Relaxed point defects in Zr5Si2P2 (Cmce)

Each is one defect in a periodic cell, named by the atoms that it adds and removes. Nearby atoms may have rearranged, and its site needn't be the most stable one. Unless it was free, the lattice is the bulk crystal's, which may come from another functional.

One interstitial He atom (HeP4Si4Zr10), relaxed in r2SCAN with the lattice free:
19
Lattice="0.0536 0.0016 7.0267 -0.0057 7.0985 0.0017 -6.7151 -10.6418 -0.0541" pbc="T T T"
Zr -6.713 -10.606 0.031
P -4.022 -3.506 0.05
P -2.687 -0.039 0.132
Si -6.699 -7.95 0.929
Zr -4.84 -5.877 1.197
Zr -1.843 -2.349 1.247
Zr -4.857 -2.341 2.392
Zr -1.862 1.213 2.443
Si -0.007 6.241 2.712
P -4.023 -0.032 3.51
P -2.678 -3.512 3.584
Zr 0.011 3.586 3.608
Si -0.008 0.926 4.468
Zr -4.883 -4.649 4.655
Zr -1.821 -1.176 4.749
He -3.332 1.365 5.338
Zr -4.837 -1.169 5.917
Zr -1.771 2.441 6.012
Si -6.642 -6.167 6.198
